Relaxed structures from a DFT study of N on O's site in amorphous In-Ga-Zn oxide (In:Ga:Zn = 10:1:1)

They can include metastable forms and reference structures, such as a clean host or a free molecule. Learned potentials proposed many of the starting structures, and made any amorphous part.

A periodic cell (Ga6In60NO104Zn6, charge +1), relaxed in r2SCAN:
177
Lattice="13.3139 0 0 0 13.3139 0 0 0 13.3139" pbc="T T T"
O 7.78 5.07 0.008
O 10.739 7.832 0.107
O 7.982 8.225 0.062
In 6.189 3.531 0.272
Zn 10.868 5.737 0.269
O 1.703 2.853 0.441
In 6.537 6.772 0.393
In 6.526 9.784 0.43
O 8.465 10.773 0.358
In 12.906 8.106 0.625
O 5.015 11.301 0.699
In 8.211 12.732 0.906
O 10.03 0.273 1.036
O 4.512 2.403 1.012
In 3.179 9.841 1.043
In 13.059 11.559 1.003
In 0.352 1.33 1.077
O 5.134 5.358 1.115
O 12.697 5.842 1.061
O 4.86 8.326 1.216
In 9.725 9.365 1.205
O 9.676 3.124 1.643
In 3.421 6.605 1.633
Ga 8.568 4.653 1.693
O 1.956 8.134 1.838
O 1.556 11.029 1.816
O 10.012 5.785 2.037
O 11.315 10.784 2.024
In 2.886 3.392 2.14
O 6.796 0.216 2.215
O 7.052 3.54 2.282
O 12.818 13.26 2.331
O 7.458 6.314 2.362
O 6.633 9.921 2.633
O 12.473 8.12 2.683
In 5.266 11.938 2.687
In 5.602 1.913 2.826
O 2.256 5.26 2.806
In 10.813 12.79 2.842
In 11.849 5.849 3.123
O 3.737 10.38 3.123
O 4.19 0.369 3.164
O 1.608 1.96 3.217
O 12.093 3.595 3.232
In 5.906 5.139 3.204
Ga 10.395 2.844 3.285
O 9.543 9.018 3.268
O 8.881 11.929 3.267
In 5.18 8.705 3.494
O 4.435 3.617 3.552
O 4.531 6.729 3.61
Ga 1.988 10.911 3.577
In 8.673 7.029 3.845
In 1.068 7.798 3.763
In 11.63 9.749 3.825
O 10.074 1.161 3.978
Ga 2.787 0.826 4.215
In 7.838 0.146 4.27
In 7.985 10.28 4.28
O 0.759 9.848 4.5
O 6.331 11.898 4.495
In 0.196 2.955 4.587
O 9.554 3.832 4.621
O 13.211 6.297 4.614
O 10.468 6.522 4.614
O 1.943 12.496 4.55
O 6.674 1.871 4.683
In 3.249 5.323 4.749
O 11.556 12.062 4.772
O 7.003 5.328 4.993
O 7.583 8.314 5.096
Zn 7.73 3.505 5.151
O 1.653 4.135 5.443
O 2.333 7.187 5.384
O 4.886 9.385 5.415
In 0.104 12.594 5.447
O 3.348 1.614 5.74
O 12.834 1.28 5.754
O 11.519 9.318 5.805
In 10.637 0.54 5.985
Ga 10.58 4.173 6.129
O 8.717 13.227 6.129
O 12.42 3.965 6.26
O 4.383 4.212 6.251
In 5.475 11.235 6.272
In 5.338 1.925 6.402
In 10.847 7.439 6.394
In 0.531 5.654 6.53
In 3.48 8.519 6.626
O 7.512 10.576 6.605
Zn 2.725 3.219 6.811
In 5.999 5.322 6.887
O 7.019 3.304 7.043
In 13.224 9.459 6.977
O 10.277 2.548 7.063
O 10.122 5.599 7.128
O 5.897 13.205 7.091
In 7.511 8.524 7.21
O 0.404 11.577 7.236
O 4.603 6.965 7.41
O 12.766 7.342 7.372
O 1.823 9.178 7.686
In 12.431 2.254 7.774
O 4.261 10.46 7.8
In 7.918 12.372 7.833
O 11.429 0.194 7.923
O 2.135 5.408 7.914
O 9.529 8.243 7.893
O 7.327 6.437 8.024
O 1.212 2.733 8.081
O 3.034 13.022 8.123
O 4.379 2.073 8.322
In 8.571 2.791 8.37
In 2.269 11.157 8.369
Zn 12.33 11.94 8.607
Ga 3.492 6.377 8.809
O 12.048 9.895 8.836
In 9.292 6.199 8.91
O 8.37 0.834 9.001
O 12.754 5.013 8.994
Zn 10.082 9.771 8.997
In 4.97 13.165 9.011
In 2.336 1.356 9.117
O 6.814 8.844 9.178
O 9.34 11.591 9.205
O 6.579 11.767 9.413
O 4.934 5.288 9.526
In 12.625 7.037 9.46
O 9.657 4.157 9.602
Zn 10.253 0.083 9.673
In 1.369 4.36 9.676
In 5.202 10.044 9.747
O 12.125 2.145 9.825
O 3.94 8.26 9.765
In 5.129 3.139 9.926
In 6.266 6.978 9.921
O 7.219 3.232 10.059
O 1.302 10.67 10.189
O 10.754 6.82 10.315
O 2.454 6.127 10.408
O 1.267 0.315 10.485
O 2.857 2.914 10.509
O 4.015 11.721 10.455
O 11.946 12.226 10.525
In 11.595 4.038 10.551
O 5.49 1.003 10.742
O 8.142 6.369 10.771
In 2.236 8.731 10.821
In 12.572 10.187 10.943
In 8.071 11.049 10.949
In 7.658 1.208 11.017
N 0.223 8.119 10.999
O 9.652 9.652 10.962
In 12.711 0.729 11.331
O 9.817 1.096 11.313
O 0.202 4.117 11.413
In 8.456 4.316 11.44
In 3.97 5.579 11.728
In 9.431 7.78 11.74
O 6.215 10.293 11.699
In 2.121 12.071 11.671
O 5.512 6.913 11.882
O 4.865 3.682 11.973
O 0.133 7.211 12.138
In 5.234 12.378 12.121
O 7.363 12.77 12.22
O 10.433 4.31 12.328
O 2.663 10.047 12.41
In 3.361 2.113 12.461
O 3.464 0.083 12.662
O 7.865 2.505 12.693
O 12.223 1.929 13.003
O 12.713 10.007 13.012
O 0.54 12.953 12.969
In 10.121 2.05 13.184
In 0.742 4.908 13.151
O 2.628 5.633 13.277

A periodic cell (Ga6In60NO104Zn6, charge +1), relaxed in HSE06:
177
Lattice="13.3139 0 0 0 13.3139 0 0 0 13.3139" pbc="T T T"
O 7.931 8.256 0
O 10.632 7.772 0.073
In 6.208 3.521 0.264
Zn 10.854 5.636 0.259
In 6.573 6.756 0.378
In 6.445 9.776 0.431
O 8.348 10.811 0.377
O 1.692 2.762 0.479
In 12.731 8.063 0.476
O 4.975 11.309 0.705
In 8.175 12.778 0.865
O 4.528 2.406 1.012
O 12.694 5.783 0.98
O 10.007 0.22 1.103
In 0.339 1.211 1.065
O 5.185 5.355 1.105
In 9.606 9.373 1.083
In 3.133 9.831 1.073
In 12.984 11.453 1.059
O 4.886 8.324 1.183
O 9.704 3.092 1.632
In 3.465 6.522 1.622
Ga 8.587 4.622 1.679
O 1.428 10.857 1.918
O 10.066 5.698 2.047
O 2.182 8.099 1.986
O 11.239 10.655 2.107
O 6.808 0.198 2.236
In 2.896 3.301 2.167
O 7.07 3.518 2.263
O 7.515 6.258 2.347
O 12.76 13.181 2.321
O 12.586 8.029 2.555
O 6.535 9.942 2.66
In 5.262 11.948 2.687
In 5.628 1.903 2.829
O 2.297 5.179 2.791
In 10.783 12.708 2.937
In 11.885 5.803 3.078
O 9.289 8.938 3.087
O 3.725 10.442 3.101
O 4.194 0.384 3.152
In 5.939 5.122 3.184
O 1.616 1.935 3.263
Ga 10.406 2.841 3.292
O 12.112 3.581 3.268
O 8.878 11.89 3.417
O 4.478 3.61 3.532
In 5.052 8.724 3.45
O 4.572 6.702 3.607
In 1.133 7.744 3.75
In 11.303 9.224 3.682
Ga 1.983 10.866 3.651
In 8.592 6.955 3.934
O 10.024 1.186 3.99
Ga 2.807 0.806 4.239
In 7.829 0.137 4.316
In 7.895 10.256 4.27
O 10.571 6.968 4.444
O 13.245 6.248 4.544
O 6.289 11.922 4.518
O 1.909 12.495 4.55
In 0.234 2.994 4.619
O 9.622 3.919 4.619
O 6.695 1.892 4.684
In 3.29 5.262 4.72
O 1.052 9.667 4.699
O 11.525 12.299 4.912
O 7.077 5.37 4.961
Zn 7.787 3.516 5.154
O 7.665 8.339 5.183
O 2.337 7.066 5.418
O 4.82 9.391 5.392
O 1.705 4.118 5.485
In 0.099 12.704 5.478
O 3.4 1.612 5.736
O 11.571 9.374 5.683
O 12.915 1.376 5.822
In 10.599 0.581 6.014
O 8.659 0.029 6.198
Ga 10.637 4.178 6.163
O 4.445 4.253 6.22
O 12.463 4.028 6.307
In 5.451 11.237 6.277
In 5.371 1.933 6.413
In 10.864 7.535 6.407
In 0.617 5.708 6.485
In 3.447 8.48 6.591
O 7.46 10.607 6.639
In 0.022 9.488 6.767
Zn 2.794 3.211 6.865
In 6.03 5.365 6.864
O 7.055 3.336 7.029
O 10.085 5.683 6.992
O 10.299 2.579 7.075
O 5.861 13.226 7.124
O 0.428 11.58 7.195
O 12.8 7.39 7.3
In 7.531 8.574 7.262
O 4.618 7 7.436
O 1.847 9.187 7.682
In 12.47 2.258 7.79
O 4.258 10.532 7.818
O 11.438 0.218 7.923
O 2.136 5.451 7.946
O 9.543 8.292 7.885
In 7.895 12.394 7.851
O 7.347 6.459 8.013
O 1.22 2.774 8.148
O 2.987 13.066 8.22
O 4.319 2.193 8.28
In 2.261 11.171 8.347
In 8.576 2.793 8.366
Zn 12.286 11.906 8.526
Ga 3.512 6.394 8.826
O 12.062 9.903 8.813
In 9.313 6.198 8.853
O 8.378 0.856 9.017
Zn 10.105 9.797 9.042
In 4.938 13.136 9.022
O 12.75 5.109 9.068
In 2.336 1.416 9.193
O 6.794 8.832 9.206
O 9.316 11.609 9.214
In 12.618 7.148 9.398
O 6.565 11.768 9.418
O 9.676 4.185 9.55
O 4.957 5.299 9.52
Zn 10.258 0.082 9.679
In 1.365 4.424 9.698
In 5.188 10.046 9.749
O 12.104 2.151 9.826
O 3.928 8.298 9.796
In 5.138 3.15 9.915
In 6.286 6.957 9.924
O 7.234 3.239 10.052
O 10.734 6.932 10.218
O 1.338 10.736 10.193
O 2.493 6.138 10.426
O 2.882 2.972 10.548
In 11.62 4.05 10.532
O 4.017 11.718 10.492
O 11.989 12.252 10.478
O 1.326 0.438 10.643
O 5.482 1.035 10.667
O 8.163 6.34 10.737
In 2.242 8.785 10.825
N 0.242 8.179 10.946
In 12.633 10.244 10.905
In 8.017 11.061 10.937
In 7.644 1.217 11.004
O 9.565 9.672 10.979
In 12.711 0.73 11.325
O 9.793 1.044 11.352
O 0.217 4.087 11.424
In 8.473 4.301 11.418
In 3.983 5.556 11.73
In 9.396 7.779 11.67
O 6.18 10.309 11.703
In 2.129 12.1 11.707
O 5.536 6.866 11.877
O 4.899 3.675 11.972
O 0.158 7.268 12.057
In 5.219 12.36 12.137
O 7.317 12.797 12.205
O 10.434 4.27 12.273
In 3.371 2.122 12.461
O 2.584 10.061 12.46
O 3.491 0.104 12.672
O 7.863 2.493 12.685
O 12.22 1.859 13.018
O 12.54 10.003 12.977
O 0.515 12.837 13.015
In 10.125 1.977 13.204
In 0.775 4.776 13.192
O 7.815 5.055 13.305
O 2.64 5.556 13.28

A periodic cell (Ga6In60O105Zn6), relaxed in r2SCAN:
177
Lattice="13.3139 0 0 0 13.3139 0 0 0 13.3139" pbc="T T T"
O 10.744 7.801 0.008
O 2.84 5.003 0.181
Zn 10.9 5.609 0.196
In 6.246 3.479 0.285
O 1.77 2.494 0.442
In 6.608 6.765 0.377
In 12.872 8.107 0.409
O 8.341 10.792 0.358
In 6.449 9.75 0.47
O 5.019 11.32 0.732
O 12.713 5.92 0.809
In 8.151 12.765 0.857
O 4.576 2.39 0.994
In 9.651 9.358 1.034
In 12.95 11.456 1.021
O 10.006 0.195 1.065
In 0.312 1.215 1.051
O 5.214 5.386 1.088
O 4.883 8.3 1.087
In 3.143 9.88 1.109
O 9.691 3.088 1.609
In 3.424 6.571 1.566
Ga 8.617 4.639 1.671
O 1.339 10.734 1.918
In 2.811 3.471 1.973
O 10.123 5.713 1.979
O 11.236 10.635 2.066
O 6.806 0.236 2.24
O 7.089 3.518 2.298
O 7.562 6.237 2.332
O 12.751 13.169 2.32
O 12.704 8.05 2.544
O 2.686 8.273 2.547
O 6.456 9.848 2.701
In 5.27 11.993 2.704
In 5.557 1.942 2.836
O 2.194 5.331 2.809
In 10.768 12.698 2.925
In 11.965 5.848 2.993
O 9.283 8.916 3.039
O 4.163 0.409 3.141
O 3.698 10.634 3.146
O 12.102 3.622 3.234
In 5.942 5.125 3.171
O 1.584 2.053 3.263
Ga 10.405 2.858 3.264
In 4.806 8.718 3.422
O 8.852 11.867 3.364
O 4.37 3.667 3.452
Ga 1.921 10.9 3.649
O 4.615 6.646 3.668
In 11.32 9.182 3.652
In 8.624 6.929 3.93
In 1.161 7.752 3.857
O 9.999 1.201 3.962
Ga 2.75 0.877 4.17
In 7.869 10.208 4.246
In 7.827 0.145 4.279
O 10.629 6.981 4.389
O 6.307 11.908 4.527
O 1.842 12.564 4.479
In 0.229 3.062 4.611
O 9.585 3.952 4.564
O 13.247 6.233 4.566
O 6.667 1.903 4.671
In 3.263 5.264 4.689
O 0.983 9.728 4.734
O 11.495 12.315 4.919
O 7.082 5.38 4.969
Zn 7.763 3.519 5.131
O 7.875 8.324 5.274
O 4.813 9.323 5.404
O 2.324 7.045 5.543
In 0.081 12.739 5.49
O 1.694 4.161 5.569
O 3.389 1.593 5.705
O 11.485 9.422 5.674
O 12.878 1.42 5.821
In 10.577 0.619 6.005
Ga 10.605 4.209 6.106
O 8.63 0.04 6.183
O 4.404 4.246 6.224
O 12.428 4.06 6.284
In 5.39 11.188 6.258
In 5.368 1.893 6.397
In 10.782 7.575 6.377
In 0.613 5.749 6.549
In 3.44 8.473 6.692
O 7.404 10.574 6.656
Zn 2.803 3.136 6.822
In 5.976 5.386 6.838
In 13.269 9.54 6.764
O 10.012 5.703 6.93
O 10.258 2.612 7.031
O 7.01 3.329 7.004
O 5.821 13.175 7.101
O 0.407 11.627 7.224
O 12.727 7.42 7.281
In 7.487 8.557 7.311
O 4.636 7.029 7.609
O 1.763 9.178 7.686
In 12.454 2.337 7.778
O 4.22 10.415 7.831
In 7.837 12.365 7.821
O 11.386 0.281 7.944
O 7.324 6.407 8.03
O 9.515 8.255 7.962
O 1.253 2.803 8.112
O 4.284 2.148 8.244
O 2.023 5.696 8.179
O 2.954 12.992 8.161
In 8.539 2.772 8.328
In 2.22 11.092 8.47
Zn 12.271 11.974 8.504
O 12.01 9.941 8.74
In 9.314 6.157 8.84
O 8.312 0.828 8.977
O 12.74 5.059 8.958
Ga 3.431 6.541 9.035
Zn 10.073 9.82 8.996
In 4.9 13.073 9.007
In 2.303 1.358 9.146
O 9.268 11.589 9.188
O 6.729 8.793 9.262
In 12.619 7.101 9.351
O 6.518 11.699 9.413
O 9.66 4.141 9.519
Zn 10.2 0.048 9.649
In 1.349 4.361 9.723
O 4.805 5.298 9.654
O 12.233 2.238 9.836
In 5.071 9.947 9.807
In 5.091 3.108 9.884
In 6.284 6.871 9.916
O 3.66 8.265 9.927
O 7.196 3.234 10.013
O 10.78 6.764 10.262
O 1.279 10.616 10.298
O 3.954 11.676 10.434
O 11.896 12.255 10.439
O 1.241 0.319 10.517
O 2.85 2.912 10.535
In 11.593 4.106 10.524
O 5.449 0.993 10.639
O 8.173 6.311 10.725
O 2.367 6.077 10.805
In 12.555 10.237 10.821
O 0.02 8.173 10.909
In 7.973 10.995 10.918
In 7.608 1.182 10.975
O 9.597 9.648 10.95
In 12.667 0.713 11.301
O 9.787 1.067 11.272
In 2.071 8.561 11.286
In 8.45 4.261 11.397
O 0.149 4.325 11.459
In 9.441 7.739 11.653
O 6.13 10.257 11.72
In 2.072 12.067 11.701
In 4.082 5.447 11.843
O 4.976 3.564 11.946
O 5.55 6.869 11.876
In 5.187 12.292 12.117
O 7.301 12.76 12.178
O 10.399 4.235 12.266
In 3.391 2.064 12.476
O 2.719 10.163 12.488
O 3.475 0.033 12.641
O 7.881 2.443 12.668
In 0.988 5.53 12.807
O 12.595 10.003 12.89
O 12.18 1.839 12.984
O 0.458 12.822 12.968
In 10.103 1.972 13.169
O 1.571 7.573 13.203
O 7.819 5.029 13.291
O 7.992 8.237 13.282

A periodic cell (Ga6In60NO104Zn6, net moment 1 μB), relaxed in r2SCAN:
177
Lattice="13.3139 0 0 0 13.3139 0 0 0 13.3139" pbc="T T T"
O 1.972 7.774 0.099
In 13.063 7.757 0.113
In 6.29 3.443 0.235
O 2.472 4.826 0.181
Zn 10.848 5.625 0.204
O 8.488 10.769 0.24
In 6.453 6.805 0.375
O 1.805 2.359 0.456
In 6.522 9.804 0.492
O 5.871 11.817 0.739
O 12.735 5.641 0.846
In 8.062 12.717 0.867
O 4.627 2.369 0.962
In 9.688 9.266 0.962
In 2.881 9.559 1.042
In 12.884 11.308 1.045
O 9.966 0.201 1.101
O 4.945 5.476 1.086
O 4.94 8.407 1.063
In 0.423 1.024 1.257
In 3.055 6.484 1.472
O 9.642 3.126 1.633
Ga 8.557 4.699 1.668
In 2.92 3.417 1.981
O 10.065 5.742 1.985
O 1.24 10.571 1.951
O 11.18 10.578 2.053
O 7.028 3.605 2.252
O 7.465 6.286 2.303
O 6.968 0.401 2.376
O 12.733 7.913 2.409
O 12.778 13.002 2.465
O 2.733 8.162 2.71
O 6.462 9.88 2.718
In 5.321 12.031 2.712
O 3.712 10.662 2.798
In 5.635 1.971 2.87
O 2.166 5.211 2.882
In 10.73 12.666 2.943
In 11.942 5.808 2.982
O 9.242 8.873 2.971
O 4.206 0.445 3.154
O 1.582 1.969 3.221
O 12.095 3.581 3.221
In 5.865 5.189 3.176
Ga 10.374 2.857 3.279
In 4.805 8.704 3.347
O 8.849 11.871 3.42
O 4.397 3.642 3.482
In 11.302 9.032 3.542
Ga 2.027 10.867 3.587
In 8.542 6.938 3.944
In 1.082 7.726 3.896
O 10.011 1.202 3.998
O 4.686 6.684 3.953
Ga 2.793 0.861 4.202
In 7.885 10.216 4.224
In 7.864 0.196 4.352
O 10.572 6.988 4.356
O 6.332 11.96 4.542
O 1.907 12.518 4.455
In 0.235 3.051 4.601
O 9.584 3.967 4.57
O 13.157 6.217 4.615
O 6.685 1.968 4.743
O 1.12 9.722 4.739
In 3.251 5.303 4.755
O 7.085 5.41 4.976
O 11.449 12.316 4.969
Zn 7.757 3.582 5.184
O 4.56 9.582 5.244
O 7.832 8.383 5.272
In 0.078 12.702 5.356
O 1.669 4.165 5.556
O 2.234 7.043 5.58
O 11.577 9.398 5.55
O 3.367 1.598 5.748
O 12.927 1.388 5.807
In 10.609 0.641 6.046
Ga 10.606 4.212 6.106
O 8.641 0.112 6.289
O 12.425 4.02 6.29
O 4.421 4.199 6.255
In 10.842 7.586 6.337
In 5.389 11.267 6.25
In 5.351 1.982 6.426
In 0.572 5.726 6.638
In 3.399 8.535 6.573
In 0.042 9.52 6.661
O 7.37 10.621 6.727
Zn 2.763 3.174 6.836
In 5.939 5.436 6.911
O 10.059 5.726 6.918
O 10.251 2.627 7.037
O 7.022 3.381 7.066
O 5.822 13.245 7.142
O 12.772 7.498 7.233
O 0.362 11.59 7.173
In 7.527 8.61 7.336
O 4.658 7.166 7.478
O 1.796 9.208 7.716
In 12.494 2.369 7.785
O 4.25 10.529 7.838
O 9.576 8.295 7.923
In 7.846 12.393 7.9
O 11.439 0.389 8.004
O 7.341 6.521 7.999
O 1.28 2.868 8.129
O 2.195 5.606 8.063
In 8.554 2.762 8.331
O 2.793 13.063 8.258
O 4.333 2.066 8.355
In 2.26 11.093 8.514
Zn 12.508 12.193 8.513
O 12.851 5.297 8.838
In 9.29 6.198 8.79
Ga 3.541 6.559 8.936
O 12.08 9.553 9.028
Zn 10.132 9.806 9.048
In 4.819 13.17 9.001
O 8.47 0.854 9.157
O 9.326 11.577 9.222
In 2.23 1.451 9.258
O 5.02 5.317 9.281
O 6.825 8.863 9.325
In 12.6 7.37 9.364
O 9.636 4.172 9.49
O 6.534 11.853 9.499
Zn 10.266 0.007 9.739
In 1.374 4.541 9.729
In 5.154 10.054 9.776
O 12.393 2.464 9.855
In 5.055 3.279 9.857
O 3.839 8.338 9.877
O 7.173 3.199 10.03
In 6.265 6.949 9.954
O 10.793 6.68 10.237
In 11.595 4.364 10.395
O 1.291 10.659 10.355
O 3.945 11.753 10.409
O 12.054 12.289 10.351
O 2.851 3.026 10.593
O 2.603 6.148 10.61
O 8.153 6.308 10.698
O 1.289 0.548 10.825
O 5.3 1.002 10.831
In 12.577 10.333 10.908
In 7.438 1.226 10.953
O 9.643 9.615 10.985
In 8.05 10.997 11.003
N 0.25 7.891 11.195
In 2.293 8.565 11.284
In 12.605 0.885 11.386
O 10.476 1.012 11.443
In 8.471 4.282 11.385
O 0.103 4.668 11.39
In 9.437 7.692 11.635
O 6.138 10.313 11.736
In 2.07 12.101 11.773
O 4.98 3.637 11.944
O 5.443 6.736 11.855
In 3.869 5.408 12.049
In 5.245 12.322 12.088
O 7.497 12.813 12.074
O 10.429 4.244 12.238
In 3.505 1.953 12.412
O 2.944 10.258 12.466
O 7.995 2.425 12.597
O 3.492 13.255 12.811
O 12.655 9.845 12.889
O 0.325 12.775 13.042
O 7.969 8.184 13.249
In 10.193 2.006 13.259
O 12.441 2.192 13.299
In 0.45 4.026 13.254
O 7.73 5.038 13.274
O 10.801 7.679 13.26

A periodic cell (Ga6In60NO104Zn6, net moment 1 μB), relaxed in HSE06:
177
Lattice="13.3139 0 0 0 13.3139 0 0 0 13.3139" pbc="T T T"
O 1.97 7.768 0.108
In 13.06 7.759 0.106
In 6.306 3.431 0.236
O 2.493 4.81 0.181
Zn 10.863 5.628 0.195
O 8.458 10.764 0.321
In 6.452 6.806 0.373
O 1.793 2.362 0.487
In 6.508 9.817 0.491
O 5.848 11.828 0.739
O 12.752 5.645 0.829
In 8.043 12.719 0.859
O 4.631 2.383 0.972
In 9.664 9.256 0.976
In 2.879 9.552 1.045
In 12.885 11.286 1.037
O 9.931 0.201 1.115
O 4.949 5.508 1.097
O 4.942 8.433 1.054
In 0.403 0.997 1.184
In 3.053 6.472 1.465
O 9.656 3.124 1.633
Ga 8.564 4.697 1.665
O 1.241 10.57 1.944
In 2.92 3.402 2.011
O 10.085 5.724 1.974
O 11.183 10.563 2.048
O 7.027 3.602 2.244
O 7.485 6.271 2.315
O 6.968 0.381 2.39
O 12.723 7.904 2.406
O 12.749 13.006 2.39
O 2.739 8.147 2.698
O 6.444 9.88 2.724
In 5.313 12.027 2.717
O 3.704 10.663 2.8
In 5.644 1.967 2.876
O 2.191 5.204 2.882
In 10.729 12.668 2.943
In 11.932 5.816 2.986
O 9.241 8.865 2.978
O 4.216 0.446 3.163
In 5.87 5.193 3.168
O 1.608 1.994 3.255
Ga 10.378 2.866 3.288
O 12.095 3.604 3.253
In 4.795 8.707 3.348
O 4.42 3.645 3.476
In 11.294 9.021 3.531
O 8.88 11.864 3.497
Ga 2.017 10.88 3.576
O 4.698 6.687 3.95
In 1.088 7.722 3.873
O 10.024 1.206 3.997
In 8.522 6.942 3.969
Ga 2.802 0.866 4.209
In 7.878 10.207 4.203
In 7.849 0.173 4.366
O 10.55 6.988 4.367
O 1.887 12.53 4.445
O 6.32 11.943 4.545
In 0.249 3.069 4.604
O 9.588 3.961 4.587
O 13.155 6.239 4.605
O 1.128 9.707 4.705
O 6.681 1.952 4.75
In 3.264 5.306 4.753
O 7.076 5.405 4.978
O 11.489 12.365 4.956
Zn 7.753 3.577 5.19
O 7.809 8.396 5.27
O 4.556 9.573 5.253
In 0.096 12.739 5.402
O 11.604 9.38 5.526
O 1.674 4.184 5.561
O 2.237 7.042 5.557
O 12.978 1.418 5.821
O 3.388 1.593 5.756
In 10.593 0.644 6.037
Ga 10.613 4.217 6.118
O 8.638 0.107 6.289
O 12.432 4.035 6.303
O 4.421 4.217 6.254
In 10.857 7.591 6.339
In 5.403 11.245 6.261
In 5.361 1.966 6.442
In 0.579 5.75 6.624
In 3.408 8.503 6.557
In 0.077 9.509 6.602
Zn 2.766 3.169 6.829
O 7.365 10.615 6.751
In 5.94 5.43 6.915
O 10.087 5.738 6.93
O 10.248 2.63 7.034
O 7.024 3.37 7.075
O 12.78 7.515 7.244
O 0.358 11.571 7.165
O 5.823 13.234 7.15
In 7.532 8.609 7.339
O 4.641 7.149 7.489
O 1.82 9.235 7.657
In 12.506 2.372 7.766
O 9.575 8.304 7.904
O 4.26 10.561 7.858
In 7.849 12.391 7.896
O 11.448 0.387 7.964
O 7.348 6.514 7.989
O 2.16 5.649 8.075
O 1.293 2.873 8.158
In 8.559 2.771 8.338
O 2.798 13.065 8.297
O 4.348 2.07 8.362
In 2.266 11.093 8.49
Zn 12.487 12.187 8.491
In 9.293 6.208 8.787
O 12.835 5.318 8.88
Ga 3.536 6.554 8.951
In 4.828 13.149 9.003
O 12.062 9.537 9.106
Zn 10.122 9.797 9.078
O 8.472 0.868 9.158
O 9.327 11.587 9.21
In 2.251 1.459 9.276
O 5.024 5.306 9.285
O 6.764 8.829 9.301
In 12.579 7.381 9.379
O 9.629 4.189 9.484
O 6.543 11.833 9.485
Zn 10.263 0.014 9.729
In 1.372 4.551 9.722
O 12.327 2.449 9.813
In 5.132 10.039 9.787
In 5.071 3.266 9.868
O 3.794 8.342 9.892
O 7.184 3.202 10.043
In 6.273 6.92 9.951
O 10.766 6.72 10.234
O 1.306 10.689 10.327
O 12.055 12.303 10.333
In 11.593 4.35 10.385
O 3.968 11.751 10.43
O 2.877 3.006 10.611
O 2.621 6.104 10.616
O 8.153 6.306 10.698
O 1.264 0.559 10.812
O 5.344 0.982 10.802
In 12.618 10.383 10.914
In 7.454 1.227 10.953
O 9.534 9.611 10.979
In 8.005 11.015 10.96
N 0.267 7.857 11.202
In 12.592 0.908 11.347
In 2.282 8.576 11.306
In 8.476 4.288 11.385
O 0.114 4.564 11.376
O 10.478 1.003 11.458
In 9.414 7.7 11.641
O 6.127 10.327 11.737
In 2.08 12.121 11.752
O 5.451 6.716 11.851
O 4.995 3.626 11.954
In 3.886 5.393 12.05
In 5.25 12.341 12.086
O 7.504 12.81 12.072
O 10.428 4.263 12.214
In 3.497 1.986 12.44
O 2.882 10.263 12.478
O 8.002 2.423 12.594
O 3.496 13.29 12.769
O 12.668 9.838 12.869
O 0.336 12.738 13.019
In 10.192 1.985 13.269
O 12.438 2.185 13.271
In 0.469 4.031 13.255
O 7.726 5.031 13.277
O 10.783 7.698 13.254
O 7.952 8.184 13.261
